Relaxed point defects in InAlN2 (Pmc21)

Each is one defect in a periodic cell, named by the atoms that it adds and removes. Nearby atoms may have rearranged, and its site needn't be the most stable one. Unless it was free, the lattice is the bulk crystal's, which may come from another functional.

Be in place of one Al atom (Al15BeIn16N32, charge -1), loosely relaxed in r2SCAN:
64
Lattice="-6.5874 5.7712 5.372 -6.5874 5.7712 -5.372 -6.5874 -5.7712 5.372" pbc="T T T"
In -6.575 4.792 -2.681
N -9.882 6.864 -2.191
N -4.943 3.648 -1.893
N -8.224 3.658 -1.894
In -6.593 1.011 -0.012
In -3.292 1.01 -0.014
Al -11.53 3.796 0.012
Al -8.228 3.816 -0.013
Al -4.942 3.815 -0.014
In -9.874 6.783 0.001
Al -11.53 9.588 -0.016
In -13.146 1.04 0.052
In -9.913 1.04 0.054
N -13.183 4.676 0.493
N -9.878 4.676 0.494
N -6.584 4.691 0.493
N -13.175 10.449 0.496
N -8.222 2.119 0.792
N -4.942 2.11 0.789
N -11.53 7.884 0.787
N -11.531 2.136 0.873
Be -11.528 1.991 2.648
In -9.898 -0.978 2.69
In -6.592 -1.023 2.685
In -3.294 -1.024 2.687
Al -14.803 1.958 2.671
Al -8.258 1.956 2.674
Al -4.943 1.961 2.671
In -13.145 4.696 2.688
In -9.914 4.696 2.688
In -16.464 4.771 2.683
In -6.597 4.771 2.684
Al -14.825 7.723 2.677
Al -11.531 7.722 2.668
N -13.145 1.124 3.143
N -9.918 1.125 3.145
N -6.591 1.092 3.183
N -13.175 6.843 3.171
N -9.886 6.843 3.17
N -16.471 6.871 3.212
N -8.249 -2.114 3.474
N -4.943 -2.115 3.494
N -11.53 3.567 3.467
N -14.833 3.658 3.482
N -8.226 3.657 3.484
N -4.943 3.663 3.473
In -13.157 1.04 5.306
In -9.902 1.041 5.307
Al -11.53 3.787 5.334
Al -8.244 -1.955 5.355
In -6.599 1.013 5.375
Al -14.828 3.813 5.361
Al -8.232 3.814 5.363
N -9.887 -1.08 5.864
N -16.472 4.677 5.867
N -13.173 4.672 5.865
N -9.887 4.672 5.867
N -8.25 -3.652 6.162
N -14.814 2.111 6.167
N -11.53 2.111 6.186
N -8.247 2.112 6.168
Al -14.823 1.951 8.048
Al -11.529 1.955 8.059
N -13.176 1.1 8.581

Be in place of one Al atom (Al15BeIn16N32, charge +1, atomic moments summing to 1.5 μB), loosely relaxed in r2SCAN:
64
Lattice="-6.5874 5.7712 5.372 -6.5874 5.7712 -5.372 -6.5874 -5.7712 5.372" pbc="T T T"
In -6.571 4.788 -2.682
N -9.876 6.865 -2.196
N -4.942 3.65 -1.89
N -8.226 3.663 -1.899
In -13.152 1.005 0.034
In -9.907 1.006 0.033
In -6.593 1.002 -0.017
In -3.293 1.001 -0.017
Al -11.53 3.828 -0.001
Al -8.231 3.829 -0.022
Al -4.943 3.822 -0.013
In -9.875 6.786 -0.003
Al -11.53 9.576 -0.007
N -13.18 4.677 0.498
N -9.879 4.677 0.498
N -6.588 4.686 0.496
N -13.174 10.442 0.494
N -8.242 2.122 0.791
N -4.943 2.111 0.793
N -11.529 7.875 0.787
N -11.53 2.155 0.901
In -9.901 -0.983 2.69
In -6.59 -1.02 2.679
In -3.296 -1.02 2.679
Al -8.264 1.95 2.678
Al -14.797 1.95 2.678
Be -11.529 1.985 2.661
Al -4.943 1.954 2.678
In -13.153 4.736 2.673
In -9.908 4.736 2.673
In -6.594 4.785 2.674
Al -14.826 7.726 2.675
Al -11.53 7.728 2.667
N -13.139 1.122 3.144
N -9.922 1.121 3.144
N -6.598 1.094 3.177
N -13.175 6.849 3.176
N -9.885 6.848 3.177
N -16.473 6.873 3.218
N -8.246 -2.109 3.474
N -4.943 -2.114 3.493
N -11.53 3.547 3.474
N -14.819 3.66 3.482
N -8.242 3.659 3.482
N -4.943 3.664 3.474
In -13.157 1.031 5.313
In -9.905 1.031 5.313
Al -8.24 -1.943 5.351
In -6.596 1.015 5.369
Al -14.825 3.807 5.373
Al -11.532 3.78 5.366
Al -8.236 3.806 5.373
N -9.884 -1.086 5.868
N -16.474 4.672 5.866
N -13.173 4.672 5.858
N -9.889 4.671 5.857
N -8.231 -3.65 6.163
N -14.811 2.103 6.165
N -11.531 2.098 6.188
N -8.25 2.102 6.165
In -9.879 -0.987 8.046
Al -14.821 1.956 8.047
Al -11.53 1.955 8.058
N -13.175 1.102 8.59

Be in place of one Al atom (Al15BeIn16N32, charge +3), loosely relaxed in r2SCAN:
64
Lattice="-6.5874 5.7712 5.372 -6.5874 5.7712 -5.372 -6.5874 -5.7712 5.372" pbc="T T T"
In -6.571 4.694 -2.662
In -9.793 4.834 -2.626
N -9.838 6.931 -2.195
N -8.232 3.631 -1.872
N -4.94 3.622 -1.849
Al -11.527 4.116 -0.191
In -9.838 0.934 -0.019
In -6.596 1.054 0.022
In -3.284 1.054 0.023
Al -8.238 3.82 -0.013
Al -4.94 3.803 0.022
In -9.86 6.905 -0.018
Al -11.527 9.582 0.01
N -13.189 4.777 0.415
N -9.866 4.776 0.417
N -6.598 4.64 0.543
N -13.189 10.423 0.514
N -8.324 2.119 0.815
N -4.94 2.104 0.813
N -11.528 7.901 0.827
N -11.528 2.531 0.882
N -11.528 2.79 2.098
In -13.169 4.812 2.578
In -9.888 4.811 2.58
In -9.896 -1.078 2.71
In -6.674 -0.937 2.746
Al -8.33 1.95 2.7
Al -14.725 1.951 2.701
Al -4.94 1.97 2.682
In -16.449 4.708 2.711
In -6.607 4.708 2.712
Al -14.84 7.725 2.69
Al -11.528 7.72 2.697
Be -11.527 1.451 3.042
N -13.115 1.02 3.247
N -9.939 1.018 3.246
N -6.63 1.159 3.177
N -16.486 6.845 3.215
N -13.173 6.849 3.208
N -9.883 6.849 3.209
N -4.94 -2.054 3.366
N -8.236 -2.14 3.499
N -14.694 3.669 3.485
N -8.362 3.668 3.486
N -4.94 3.656 3.509
In -6.629 -4.838 5.353
Al -8.229 -1.951 5.358
In -13.189 0.966 5.425
In -9.866 0.966 5.424
In -6.608 1.134 5.354
Al -14.763 3.814 5.375
Al -8.292 3.814 5.377
N -9.87 -1.131 5.915
Al -11.528 3.859 5.884
N -16.454 4.652 5.886
N -13.159 4.714 5.897
N -9.897 4.714 5.897
N -8.143 -3.652 6.187
N -14.783 2.135 6.195
N -11.528 2.074 6.185
N -8.273 2.135 6.195
Al -11.528 1.936 8.074
Al -14.803 1.953 8.062
N -13.157 1.074 8.587

Be in place of one Al atom (Al15BeIn16N32, atomic moments summing to 0.8 μB), loosely relaxed in r2SCAN:
64
Lattice="-6.5874 5.7712 5.372 -6.5874 5.7712 -5.372 -6.5874 -5.7712 5.372" pbc="T T T"
In -6.574 4.798 -2.68
N -9.88 6.869 -2.19
N -8.225 3.666 -1.897
N -4.944 3.653 -1.89
In -13.15 1.031 0.049
In -9.913 1.031 0.048
In -6.595 1.01 -0.012
In -3.294 1.008 -0.011
Al -11.531 3.806 0.009
Al -8.231 3.822 -0.016
Al -4.944 3.818 -0.01
In -9.877 6.786 0.003
Al -11.532 9.585 -0.011
N -13.183 4.677 0.499
N -9.88 4.677 0.499
N -6.588 4.691 0.497
N -13.176 10.45 0.499
N -8.23 2.121 0.79
N -4.944 2.11 0.791
N -11.531 7.883 0.789
N -11.531 2.141 0.884
Be -11.528 2.001 2.645
In -9.901 -0.974 2.691
In -6.591 -1.016 2.684
In -3.296 -1.016 2.684
Al -14.804 1.965 2.672
Al -8.26 1.964 2.672
Al -4.944 1.965 2.673
In -13.149 4.715 2.686
In -9.913 4.715 2.686
In -6.595 4.782 2.684
Al -14.826 7.729 2.678
Al -11.53 7.728 2.67
N -13.143 1.131 3.147
N -9.922 1.13 3.147
N -6.596 1.098 3.183
N -13.176 6.849 3.175
N -9.886 6.848 3.176
N -16.473 6.877 3.216
N -8.249 -2.105 3.474
N -4.943 -2.109 3.495
N -11.531 3.563 3.47
N -14.831 3.665 3.484
N -8.233 3.664 3.485
N -4.945 3.667 3.475
In -13.159 1.039 5.312
In -9.905 1.039 5.313
Al -11.532 3.787 5.346
Al -8.244 -1.95 5.355
In -6.597 1.015 5.375
Al -14.829 3.814 5.367
Al -8.234 3.813 5.367
N -9.887 -1.08 5.868
N -16.475 4.679 5.87
N -13.175 4.674 5.864
N -9.889 4.673 5.865
N -8.245 -3.65 6.162
N -14.814 2.112 6.168
N -11.532 2.108 6.189
N -8.248 2.11 6.168
Al -14.824 1.958 8.049
In -9.883 -0.99 8.054
Al -11.531 1.96 8.061
N -13.177 1.106 8.588

Be in place of one Al atom (Al15BeIn16N32, charge +2, atomic moments summing to 0.7 μB), loosely relaxed in r2SCAN:
64
Lattice="-6.5874 5.7712 5.372 -6.5874 5.7712 -5.372 -6.5874 -5.7712 5.372" pbc="T T T"
In -6.557 4.697 -2.673
In -9.785 4.821 -2.606
N -9.849 6.917 -2.192
N -8.206 3.619 -1.878
N -4.94 3.602 -1.846
Al -11.528 4.05 -0.174
In -6.592 1.036 -0.001
In -3.287 1.036 -0.001
Al -8.214 3.824 -0.016
Al -4.94 3.802 0.03
In -9.863 6.893 -0.013
Al -11.527 9.598 0
In -13.175 1.027 0.067
In -9.88 1.026 0.067
N -13.207 4.774 0.364
N -9.848 4.773 0.363
N -6.587 4.661 0.549
N -13.183 10.457 0.501
N -8.266 2.13 0.817
N -4.94 2.093 0.8
N -11.528 7.912 0.822
N -11.528 2.493 0.886
N -11.528 2.975 2.183
In -13.166 4.718 2.525
In -9.89 4.718 2.524
In -9.911 -1.075 2.7
Al -14.745 1.944 2.696
Al -8.311 1.944 2.695
Al -4.941 1.968 2.671
In -16.448 4.734 2.731
In -6.608 4.734 2.733
Al -14.832 7.702 2.695
Al -11.528 7.696 2.691
In -6.683 -0.949 2.767
Be -11.527 1.538 2.993
N -13.115 1.021 3.218
N -9.941 1.02 3.217
N -6.62 1.147 3.18
N -13.166 6.788 3.176
N -9.89 6.789 3.177
N -16.482 6.857 3.257
N -4.94 -2.06 3.362
N -8.262 -2.152 3.494
N -14.719 3.657 3.491
N -8.338 3.657 3.491
N -4.941 3.655 3.5
Al -8.253 -1.947 5.356
In -13.184 0.977 5.395
In -9.87 0.976 5.394
In -6.605 1.122 5.359
Al -14.777 3.822 5.376
Al -8.277 3.822 5.375
N -9.881 -1.111 5.92
Al -11.527 3.856 5.94
N -16.459 4.685 5.874
N -13.163 4.703 5.909
N -9.892 4.703 5.908
N -8.202 -3.641 6.19
N -14.785 2.134 6.196
N -11.527 2.061 6.201
N -8.27 2.134 6.195
Al -14.811 1.931 8.067
Al -11.527 1.926 8.094
N -13.161 1.087 8.629

Zn in place of one Al atom (Al15In16N32Zn, charge -1), relaxed in r2SCAN:
64
Lattice="-6.5874 5.7712 5.372 -6.5874 5.7712 -5.372 -6.5874 -5.7712 5.372" pbc="T T T"
In -6.598 4.746 -2.687
In -9.871 4.766 -2.679
N -9.911 6.873 -2.185
N -8.245 3.64 -1.883
N -4.943 3.652 -1.891
In -13.179 1.019 0.005
In -9.881 1.019 0.006
In -6.59 1.015 -0.014
In -3.295 1.015 -0.015
Al -11.53 3.814 -0.04
Al -8.233 3.809 -0.01
Al -4.942 3.813 -0.012
In -9.878 6.795 -0.002
Al -11.529 9.588 -0.014
N -13.18 4.683 0.484
N -9.88 4.682 0.484
N -6.586 4.672 0.503
N -13.176 10.442 0.492
N -11.53 2.114 0.673
N -8.224 2.115 0.8
N -4.943 2.111 0.789
N -11.529 7.889 0.796
In -9.875 -1.025 2.686
In -6.603 -1.004 2.693
Al -14.847 1.948 2.68
Zn -11.53 1.946 2.679
Al -8.213 1.949 2.681
Al -4.943 1.965 2.67
In -13.171 4.74 2.676
In -9.889 4.74 2.676
In -6.591 4.759 2.683
Al -14.829 7.726 2.673
Al -11.53 7.727 2.673
N -13.308 1.023 3.216
N -9.753 1.023 3.217
N -6.562 1.103 3.188
N -16.469 6.861 3.175
N -13.182 6.869 3.174
N -9.878 6.869 3.173
N -8.229 -2.131 3.489
N -4.943 -2.094 3.452
N -14.83 3.656 3.481
N -8.23 3.657 3.482
N -4.942 3.662 3.479
N -11.53 3.771 3.532
Al -8.24 -1.962 5.361
In -13.177 1.021 5.353
In -9.884 1.022 5.354
In -6.593 1.025 5.371
Al -14.824 3.814 5.36
Al -11.53 3.833 5.378
Al -8.236 3.814 5.361
N -9.886 -1.099 5.874
N -16.47 4.671 5.865
N -13.191 4.686 5.889
N -9.869 4.686 5.888
N -8.249 -3.656 6.171
N -14.824 2.12 6.172
N -11.531 2.119 6.168
N -8.236 2.12 6.172
Al -14.819 1.955 8.045
Al -11.53 1.962 8.049
In -9.881 -1.012 8.055
N -13.179 1.09 8.546

Zn in place of one Al atom (Al15In16N32Zn, atomic moments summing to 0.8 μB), relaxed in r2SCAN:
64
Lattice="-6.5874 5.7712 5.372 -6.5874 5.7712 -5.372 -6.5874 -5.7712 5.372" pbc="T T T"
In -6.598 4.743 -2.697
N -9.903 6.875 -2.194
N -8.248 3.645 -1.894
N -4.945 3.656 -1.898
In -9.884 1.007 -0.01
In -6.593 1.012 -0.022
In -3.296 1.012 -0.022
Al -11.531 3.823 -0.048
Al -8.238 3.811 -0.02
Al -4.944 3.812 -0.018
In -9.882 6.796 -0.01
Al -11.532 9.584 -0.02
N -13.18 4.683 0.48
N -9.882 4.684 0.48
N -6.59 4.668 0.496
N -13.178 10.441 0.485
N -11.531 2.12 0.682
N -8.235 2.113 0.787
N -4.944 2.108 0.782
N -11.532 7.887 0.787
In -9.878 -1.029 2.674
In -6.6 -1.001 2.682
In -3.289 -1.002 2.682
Al -14.843 1.959 2.667
Zn -11.533 1.953 2.67
Al -8.221 1.959 2.666
Al -4.944 1.967 2.66
In -13.173 4.758 2.664
In -9.89 4.759 2.663
In -6.592 4.763 2.674
Al -14.832 7.728 2.664
Al -11.532 7.731 2.664
N -13.295 1.025 3.211
N -9.769 1.024 3.21
N -6.574 1.104 3.179
N -16.472 6.863 3.169
N -13.183 6.873 3.168
N -9.881 6.874 3.168
N -4.945 -2.093 3.447
N -8.229 -2.126 3.478
N -14.823 3.663 3.471
N -8.24 3.662 3.472
N -4.945 3.662 3.471
N -11.531 3.759 3.524
In -6.591 -4.764 5.364
Al -8.238 -1.96 5.352
In -13.179 1.015 5.357
In -9.886 1.015 5.356
In -6.593 1.024 5.363
Al -14.823 3.813 5.354
Al -11.532 3.829 5.381
Al -8.24 3.812 5.354
N -9.886 -1.103 5.867
N -16.473 4.67 5.857
N -13.191 4.685 5.878
N -9.872 4.684 5.877
N -8.241 -3.658 6.159
N -14.825 2.119 6.162
N -11.532 2.114 6.161
N -8.239 2.117 6.161
In -9.885 -1.009 8.046
Al -14.819 1.957 8.036
Al -11.532 1.963 8.042
N -13.179 1.092 8.543

Zn in place of one Al atom (Al39In40N80Zn, charge +1, atomic moments summing to 1.5 μB), relaxed in r2SCAN:
160
Lattice="13.1748 0 0 6.5874 5.7712 -10.744 6.5874 11.5424 5.372" pbc="T T T"
In 6.581 4.738 -8.08
In 9.884 4.746 -8.072
In 13.177 4.758 -8.06
In 16.465 4.757 -8.065
Zn 8.236 7.703 -8.062
Al 11.567 7.736 -8.066
Al 14.82 7.739 -8.073
Al 18.07 7.733 -8.079
In 9.886 10.524 -8.06
In 13.177 10.538 -8.06
In 16.465 10.537 -8.065
In 19.754 10.516 -8.067
N 13.196 6.865 -7.556
N 16.445 6.862 -7.558
N 9.993 6.823 -7.517
N 19.643 6.815 -7.531
N 11.534 9.434 -7.255
N 14.823 9.435 -7.262
N 18.109 9.427 -7.26
N 21.408 9.505 -7.198
Al 4.94 3.814 -5.383
Al 8.235 3.813 -5.385
Al 11.528 3.811 -5.383
Al 14.821 3.812 -5.382
In 6.588 6.793 -5.368
In 9.891 6.79 -5.358
In 13.179 6.789 -5.372
In 16.468 6.788 -5.376
Al 11.534 9.586 -5.37
Al 14.825 9.586 -5.38
Al 18.115 9.584 -5.376
In 13.175 12.558 -5.373
In 16.468 12.557 -5.374
In 19.765 12.553 -5.37
In 23.055 12.552 -5.371
Al 14.823 15.349 -5.391
Al 18.123 15.346 -5.383
Al 21.41 15.348 -5.381
Al 24.698 15.346 -5.388
Al 8.243 9.6 -5.335
N 6.588 4.679 -4.876
N 9.881 4.676 -4.873
N 13.173 4.679 -4.878
N 16.469 4.679 -4.877
N 16.47 10.45 -4.872
N 19.757 10.45 -4.851
N 13.181 10.45 -4.87
N 13.173 16.209 -4.88
N 16.473 16.21 -4.875
N 19.764 16.218 -4.87
N 23.055 16.218 -4.873
N 9.895 10.45 -4.843
N 8.236 7.879 -4.572
N 11.538 7.889 -4.565
N 14.825 7.886 -4.574
N 18.113 7.885 -4.572
N 18.118 13.65 -4.576
N 11.527 13.652 -4.574
N 14.823 13.655 -4.576
N 21.41 13.651 -4.572
Al 4.946 1.959 -2.699
Al 8.234 1.959 -2.702
Al 11.523 1.957 -2.706
Al 14.821 1.957 -2.697
In 6.587 4.756 -2.688
In 9.88 4.754 -2.688
In 13.171 4.755 -2.696
In 16.471 4.756 -2.695
Al 8.236 7.729 -2.688
Al 11.533 7.731 -2.688
Al 14.823 7.728 -2.694
Al 18.115 7.729 -2.691
In 9.889 10.527 -2.666
In 13.179 10.524 -2.686
In 16.466 10.523 -2.687
In 19.76 10.527 -2.667
Al 11.526 13.492 -2.697
Al 14.821 13.495 -2.699
Al 18.114 13.493 -2.698
Al 21.409 13.498 -2.694
N 6.589 6.864 -2.187
N 9.884 6.865 -2.187
N 13.178 6.861 -2.182
N 16.47 6.861 -2.185
N 9.88 12.638 -2.178
N 13.174 12.636 -2.186
N 16.467 12.635 -2.188
N 19.761 12.639 -2.181
N 4.94 3.658 -1.891
N 8.232 3.658 -1.892
N 11.527 3.655 -1.895
N 14.821 3.663 -1.901
N 8.235 9.428 -1.887
N 11.536 9.427 -1.881
N 14.823 9.425 -1.886
N 18.111 9.427 -1.887
N 11.521 15.195 -1.891
N 14.821 15.205 -1.896
N 18.119 15.196 -1.892
N 21.409 15.2 -1.89
In 3.308 0.997 -0.016
In 6.589 1.009 -0.009
In 9.872 1.009 -0.015
In 13.151 0.998 -0.03
Al 4.938 3.811 -0.012
Al 8.231 3.813 -0.014
Al 11.522 3.809 -0.018
Al 14.815 3.816 -0.024
In 6.586 6.787 -0.003
In 9.882 6.787 -0.004
In 13.177 6.784 -0.002
In 16.467 6.783 -0.001
Al 8.235 9.58 -0.009
Al 11.533 9.581 -0.005
Al 14.822 9.581 -0.008
Al 18.112 9.58 -0.009
In 9.882 12.56 0.004
In 13.175 12.556 -0.003
In 16.467 12.555 -0.004
In 19.763 12.559 0.004
N 3.287 4.667 0.505
N 6.583 4.676 0.501
N 9.878 4.677 0.498
N 13.17 4.669 0.503
N 9.883 10.446 0.498
N 13.177 10.448 0.504
N 16.467 10.447 0.5
N 19.761 10.445 0.494
N 1.637 2.08 0.699
N 4.941 2.111 0.798
N 8.231 2.113 0.793
N 11.518 2.11 0.788
N 8.235 7.88 0.796
N 11.53 7.879 0.798
N 14.823 7.88 0.798
N 18.114 7.879 0.796
N 11.532 13.659 0.796
N 14.821 13.657 0.791
N 18.111 13.655 0.79
N 21.41 13.657 0.797
Al 4.942 7.728 2.675
Al 8.234 7.73 2.674
Al 11.526 7.724 2.674
Al 14.823 7.724 2.676
In 6.585 10.518 2.674
In 9.885 10.519 2.677
In 13.178 10.523 2.683
In 16.466 10.521 2.681
N 6.589 6.869 3.187
N 9.88 6.866 3.187
N 13.175 6.857 3.19
N 16.472 6.863 3.189
N 9.887 12.63 3.175
N 13.177 12.634 3.184
N 16.465 12.633 3.179
N 19.755 12.629 3.165
N 8.237 9.43 3.477
N 11.532 9.422 3.483
N 14.821 9.422 3.485
N 18.113 9.427 3.479

Co in place of one In atom (Al16CoIn15N32, atomic moments summing to 3.6 μB), relaxed in r2SCAN:
64
Lattice="-6.5874 5.7712 5.372 -6.5874 5.7712 -5.372 -6.5874 -5.7712 5.372" pbc="T T T"
In -6.584 4.782 -2.737
N -9.865 6.871 -2.205
N -8.217 3.675 -1.901
N -4.949 3.675 -1.902
In -9.929 1.009 -0.005
In -6.584 1.02 -0.004
In -3.239 1.009 -0.005
Al -11.559 3.796 -0.02
Al -8.233 3.815 -0.015
Al -4.934 3.814 -0.016
In -9.88 6.794 -0.002
Al -11.523 9.617 -0.027
N -13.17 10.579 0.425
N -13.171 4.693 0.503
N -9.898 4.661 0.492
N -6.583 4.673 0.526
N -11.664 2.048 0.747
N -8.26 2.106 0.779
N -4.909 2.106 0.778
N -11.533 7.912 0.789
In -9.874 -1.016 2.681
In -6.583 -1.013 2.668
In -3.293 -1.017 2.682
Al -14.787 1.943 2.656
Al -11.555 1.943 2.657
Al -8.238 1.964 2.663
Al -4.929 1.964 2.662
In -16.456 4.754 2.679
In -13.171 4.762 2.691
In -9.886 4.754 2.68
In -6.584 4.782 2.727
Al -14.815 7.741 2.674
Al -11.526 7.741 2.673
N -13.171 1.086 3.21
N -9.89 1.099 3.167
N -6.583 1.1 3.165
N -16.459 6.867 3.184
N -13.171 6.872 3.181
N -9.883 6.867 3.184
N -8.227 -2.103 3.476
N -4.94 -2.103 3.476
N -14.814 3.643 3.47
N -11.528 3.643 3.47
N -8.234 3.66 3.472
N -4.932 3.66 3.472
Al -8.23 3.846 5.346
Co -6.583 -4.757 5.365
Al -8.195 -1.975 5.351
In -13.171 1.005 5.372
In -9.873 1.023 5.371
In -6.584 1.028 5.359
Al -14.815 3.8 5.359
Al -11.525 3.8 5.359
N -9.856 -1.111 5.863
N -16.457 4.676 5.864
N -13.17 4.675 5.855
N -9.884 4.677 5.865
N -8.091 -3.722 6.118
N -14.808 2.101 6.194
N -11.533 2.101 6.193
N -8.221 2.141 6.162
Al -14.81 1.954 8.087
Al -11.531 1.953 8.087
N -13.171 1.102 8.713

Co in place of one In atom (Al16CoIn15N32, charge +2), loosely relaxed in r2SCAN:
64
Lattice="-6.5874 5.7712 5.372 -6.5874 5.7712 -5.372 -6.5874 -5.7712 5.372" pbc="T T T"
In -6.582 4.787 -2.674
N -9.856 6.874 -2.212
N -8.223 3.682 -1.901
N -4.944 3.681 -1.9
In -9.879 0.983 -0.029
In -6.584 1.024 -0.007
In -3.288 0.983 -0.028
Al -11.585 3.819 -0.05
Al -8.243 3.816 -0.014
Al -4.923 3.817 -0.012
In -9.891 6.794 0.004
Al -11.47 9.633 -0.047
N -13.171 10.749 0.414
N -9.925 4.638 0.49
N -13.171 4.689 0.513
N -6.583 4.676 0.539
N -11.751 1.943 0.675
N -8.268 2.11 0.781
N -4.899 2.11 0.781
N -11.55 7.947 0.784
In -6.583 -1.001 2.641
In -9.873 -1.009 2.679
In -3.295 -1.009 2.679
Al -14.769 1.918 2.687
Al -11.572 1.916 2.686
Al -8.239 1.964 2.668
Al -4.927 1.964 2.668
In -16.441 4.748 2.67
In -9.902 4.749 2.67
In -6.583 4.748 2.719
In -13.17 4.771 2.704
Al -14.801 7.75 2.671
Al -11.541 7.75 2.671
N -13.171 1.076 3.233
N -9.898 1.102 3.159
N -6.583 1.104 3.163
N -16.44 6.861 3.179
N -13.171 6.875 3.18
N -9.902 6.861 3.18
N -8.223 -2.09 3.467
N -4.944 -2.091 3.467
N -14.809 3.624 3.455
N -11.533 3.623 3.455
N -8.24 3.673 3.469
N -4.927 3.673 3.47
Al -8.168 -1.953 5.322
Al -8.284 3.862 5.324
Co -6.583 -4.757 5.363
In -13.171 1.002 5.386
In -9.863 1.022 5.375
In -6.584 1.034 5.352
Al -14.802 3.785 5.355
Al -11.54 3.784 5.355
N -13.17 4.673 5.837
N -9.828 -1.133 5.861
N -16.436 4.676 5.864
N -9.906 4.676 5.864
N -8.003 -3.828 6.046
N -14.806 2.085 6.222
N -11.536 2.084 6.221
N -8.205 2.176 6.155
Al -14.866 1.978 8.107
Al -11.476 1.977 8.107
N -13.171 1.113 8.885

Co in place of one In atom (Al16CoIn15N32, charge -2, atomic moments summing to 2.2 μB), loosely relaxed in r2SCAN:
64
Lattice="-6.5874 5.7712 5.372 -6.5874 5.7712 -5.372 -6.5874 -5.7712 5.372" pbc="T T T"
In -6.583 4.787 -2.76
N -9.87 6.873 -2.202
N -8.215 3.67 -1.895
N -4.951 3.67 -1.895
In -9.94 1.021 0.005
In -6.583 1.013 -0.003
In -3.227 1.02 0.006
Al -11.55 3.78 -0.011
Al -8.226 3.813 -0.014
Al -4.941 3.813 -0.014
In -9.88 6.792 -0.004
Al -11.54 9.613 -0.018
N -13.171 10.522 0.437
N -13.171 4.689 0.493
N -9.886 4.663 0.492
N -6.583 4.666 0.529
N -11.613 2.077 0.769
N -8.245 2.109 0.782
N -4.922 2.109 0.782
N -11.527 7.905 0.798
Al -14.789 1.947 2.642
Al -11.553 1.947 2.642
In -9.876 -1.017 2.681
In -6.584 -1.016 2.679
In -3.29 -1.017 2.682
Al -8.236 1.964 2.66
Al -4.93 1.964 2.66
In -16.459 4.757 2.681
In -13.171 4.758 2.681
In -9.882 4.757 2.681
In -6.583 4.798 2.744
Al -14.818 7.74 2.678
Al -11.523 7.74 2.678
N -13.171 1.094 3.217
N -9.884 1.102 3.17
N -6.583 1.104 3.169
N -16.463 6.873 3.182
N -13.17 6.874 3.18
N -9.879 6.873 3.183
N -8.233 -2.11 3.48
N -4.935 -2.11 3.48
N -14.815 3.644 3.475
N -11.527 3.644 3.475
N -8.235 3.651 3.478
N -4.932 3.652 3.478
Co -6.585 -4.741 5.332
Al -8.205 -1.991 5.361
In -13.17 1.002 5.379
In -9.874 1.021 5.367
In -6.583 1.026 5.365
Al -14.82 3.804 5.356
Al -11.522 3.805 5.356
Al -8.214 3.841 5.354
N -9.868 -1.108 5.863
N -16.46 4.672 5.861
N -13.171 4.667 5.86
N -9.881 4.671 5.862
N -8.141 -3.693 6.141
N -14.814 2.111 6.182
N -11.527 2.111 6.183
N -8.227 2.133 6.17
Al -14.797 1.95 8.074
Al -11.545 1.95 8.074
N -13.171 1.113 8.63

Co in place of one In atom (Al16CoIn15N32, charge -1, atomic moments summing to 2.8 μB), loosely relaxed in r2SCAN:
64
Lattice="-6.5874 5.7712 5.372 -6.5874 5.7712 -5.372 -6.5874 -5.7712 5.372" pbc="T T T"
In -6.583 4.786 -2.76
N -9.871 6.868 -2.199
N -8.215 3.672 -1.897
N -4.952 3.671 -1.896
In -9.943 1.021 0.002
In -6.583 1.016 -0.005
In -3.224 1.021 0.004
Al -11.55 3.782 -0.013
Al -8.225 3.813 -0.012
Al -4.941 3.812 -0.011
In -9.877 6.793 -0.004
Al -11.54 9.61 -0.016
N -13.171 10.522 0.441
N -13.171 4.695 0.494
N -9.887 4.668 0.492
N -6.583 4.669 0.531
N -11.611 2.078 0.767
N -8.246 2.103 0.779
N -4.92 2.103 0.78
N -11.527 7.898 0.796
Al -14.791 1.949 2.644
Al -11.551 1.949 2.644
In -9.881 -1.018 2.681
In -6.584 -1.019 2.677
In -3.287 -1.017 2.681
Al -8.235 1.964 2.661
Al -4.931 1.964 2.661
In -13.171 4.755 2.68
In -9.88 4.754 2.681
In -6.582 4.8 2.748
Al -14.819 7.738 2.678
Al -11.523 7.737 2.679
N -13.171 1.092 3.215
N -9.883 1.097 3.172
N -6.583 1.096 3.17
N -16.464 6.868 3.18
N -13.171 6.866 3.18
N -9.878 6.867 3.182
N -8.233 -2.104 3.476
N -4.934 -2.104 3.476
N -14.815 3.65 3.474
N -11.527 3.65 3.473
N -8.234 3.655 3.475
N -4.932 3.654 3.476
Co -6.584 -4.743 5.349
Al -8.205 -1.989 5.36
In -13.171 1.002 5.378
In -9.878 1.022 5.367
In -6.583 1.028 5.363
Al -14.82 3.808 5.358
Al -11.521 3.808 5.357
Al -8.214 3.838 5.354
N -9.867 -1.102 5.865
N -16.462 4.676 5.864
N -13.171 4.674 5.861
N -9.878 4.675 5.864
N -8.143 -3.693 6.14
N -14.814 2.111 6.18
N -11.528 2.111 6.179
N -8.228 2.126 6.167
In -9.875 -1.016 8.053
Al -14.796 1.95 8.075
Al -11.547 1.951 8.075
N -13.171 1.109 8.632
